Relaxed structures: NaPdTl2F6

Films of NaPdTl2F6 with (100) faces were cut to different thicknesses. Each has the bulk's composition, and bare surfaces. Indices refer to the conventional cell of the ordered crystal (I4/mmm). On the cubic axes of the simpler crystal in which Na and Pd aren't told apart, (100) is of the type {110}. The in-plane lattice was held at the bulk's, and all atoms relaxed.

The (100) surface of NaPdTl2F6 (I4/mmm), 5.9 Å film, relaxed in r2SCAN:
20
Lattice="8.8463 0 0 0 5.9471 0 0 0 18.7438" pbc="T T F"
F 0 1.536 6.708
F 0 4.411 6.708
Na 4.423 2.974 7.826
Tl 1.957 0 7.916
Tl 6.89 0 7.916
Pd 0 2.974 8.007
F 2.213 2.974 8.101
F 6.633 2.974 8.101
F 4.423 1.442 9.374
F 0 1.531 9.37
F 0 4.416 9.37
F 4.423 4.505 9.374
F 2.21 0 10.642
F 6.636 0 10.642
Pd 4.423 0 10.737
Tl 2.466 2.974 10.828
Tl 6.38 2.974 10.828
Na 0 0 10.918
F 4.423 1.437 12.036
F 4.423 4.51 12.036

The (100) surface of NaPdTl2F6 (I4/mmm), 5.9 Å film, relaxed in PBEsol:
20
Lattice="8.8332 0 0 0 5.9452 0 0 0 18.7438" pbc="T T F"
F 0 1.539 6.718
F 0 4.406 6.718
Na 4.417 2.973 7.804
Tl 1.925 0 7.945
Tl 6.908 0 7.945
Pd 0 2.973 8.018
F 2.206 2.973 8.095
F 6.627 2.973 8.095
F 4.417 1.432 9.36
F 0 1.541 9.384
F 0 4.404 9.384
F 4.417 4.513 9.36
F 2.211 0 10.648
F 6.622 0 10.648
Pd 4.417 0 10.725
Tl 2.491 2.973 10.799
Tl 6.342 2.973 10.799
Na 0 0 10.94
F 4.417 1.434 12.026
F 4.417 4.512 12.026

The (100) surface of NaPdTl2F6 (I4/mmm), 8.9 Å film, relaxed in r2SCAN:
30
Lattice="8.8463 0 0 0 5.9471 0 0 0 21.7164" pbc="T T F"
F 0 1.523 6.604
F 0 4.424 6.604
Tl 1.949 0 7.858
Tl 6.898 0 7.858
Pd 0 2.974 7.888
F 2.201 2.974 7.97
Na 4.423 2.974 7.98
F 6.646 2.974 7.97
F 0 1.521 9.248
F 0 4.426 9.248
F 4.423 1.384 9.465
F 4.423 4.563 9.465
Na 0 0 10.858
F 2.221 0 10.858
Pd 4.423 0 10.858
F 6.626 0 10.858
Tl 2.229 2.974 10.858
Tl 6.617 2.974 10.858
F 4.423 1.384 12.251
F 4.423 4.563 12.251
F 0 1.521 12.469
F 0 4.426 12.469
F 2.201 2.974 13.747
Na 4.423 2.974 13.737
F 6.646 2.974 13.747
Pd 0 2.974 13.828
Tl 1.949 0 13.859
Tl 6.898 0 13.859
F 0 1.523 15.113
F 0 4.424 15.113

The (100) surface of NaPdTl2F6 (I4/mmm), 8.9 Å film, relaxed in PBEsol:
30
Lattice="8.8332 0 0 0 5.9452 0 0 0 21.7164" pbc="T T F"
F 0 1.524 6.605
F 0 4.421 6.605
Tl 1.915 0 7.863
Tl 6.918 0 7.863
Pd 0 2.973 7.891
F 2.196 2.973 7.978
Na 4.417 2.973 7.975
F 6.637 2.973 7.978
F 0 1.527 9.247
F 0 4.418 9.247
F 4.417 1.38 9.469
F 4.417 4.565 9.469
Na 0 0 10.858
F 2.236 0 10.858
Pd 4.417 0 10.858
F 6.597 0 10.858
Tl 2.246 2.973 10.858
Tl 6.588 2.973 10.858
F 4.417 1.38 12.248
F 4.417 4.565 12.248
F 0 1.527 12.469
F 0 4.418 12.469
F 2.196 2.973 13.738
Na 4.417 2.973 13.742
F 6.637 2.973 13.738
Pd 0 2.973 13.826
Tl 1.915 0 13.853
Tl 6.918 0 13.853
F 0 1.524 15.112
F 0 4.421 15.112

The (100) surface of NaPdTl2F6 (I4/mmm), 11.9 Å film, relaxed in r2SCAN:
40
Lattice="8.8463 0 0 0 5.9471 0 0 0 24.6889" pbc="T T F"
F 0 1.543 6.65
F 0 4.404 6.65
Pd 0 2.974 7.939
Na 4.423 2.974 7.915
Tl 1.977 0 7.962
Tl 6.869 0 7.962
F 2.141 2.974 8.02
F 6.705 2.974 8.02
F 0 1.538 9.308
F 0 4.409 9.308
F 4.423 1.389 9.375
F 4.423 4.558 9.375
F 2.17 0 10.693
F 6.677 0 10.693
Pd 4.423 0 10.767
Tl 2.21 2.974 10.885
Tl 6.636 2.974 10.885
Na 0 0 10.964
F 4.423 1.389 12.166
F 4.423 4.558 12.166
F 0 1.584 12.523
F 0 4.363 12.523
Na 4.423 2.974 13.725
Tl 2.213 0 13.804
Tl 6.633 0 13.804
Pd 0 2.974 13.921
F 2.253 2.974 13.996
F 6.593 2.974 13.996
F 0 1.585 15.314
F 0 4.363 15.314
F 4.423 1.435 15.381
F 4.423 4.512 15.381
F 2.282 0 16.669
Pd 4.423 0 16.75
F 6.564 0 16.669
Tl 2.446 2.974 16.727
Tl 6.4 2.974 16.727
Na 0 0 16.774
F 4.423 1.431 18.039
F 4.423 4.516 18.039

The (100) surface of NaPdTl2F6 (I4/mmm), 11.9 Å film, relaxed in PBEsol:
40
Lattice="8.8332 0 0 0 5.9452 0 0 0 24.6889" pbc="T T F"
F 0 1.535 6.65
F 0 4.41 6.65
Tl 1.925 0 7.921
Tl 6.909 0 7.921
Pd 0 2.973 7.943
Na 4.417 2.973 7.895
F 2.19 2.973 8.04
F 6.643 2.973 8.04
F 0 1.535 9.312
F 0 4.41 9.312
F 4.417 1.383 9.379
F 4.417 4.562 9.379
F 2.233 0 10.696
F 6.601 0 10.696
Pd 4.417 0 10.762
Tl 2.222 2.973 10.794
Tl 6.611 2.973 10.794
Na 0 0 10.979
F 4.417 1.385 12.149
F 4.417 4.56 12.149
F 0 1.588 12.54
F 0 4.357 12.54
Na 4.417 2.973 13.71
Tl 2.194 0 13.895
Tl 6.639 0 13.895
Pd 0 2.973 13.927
F 2.184 2.973 13.993
F 6.649 2.973 13.993
F 0 1.59 15.309
F 0 4.356 15.309
F 4.417 1.438 15.377
F 4.417 4.508 15.377
F 2.226 0 16.649
F 6.607 0 16.649
Pd 4.417 0 16.746
Na 0 0 16.794
Tl 2.492 2.973 16.768
Tl 6.341 2.973 16.768
F 4.417 1.437 18.039
F 4.417 4.508 18.039
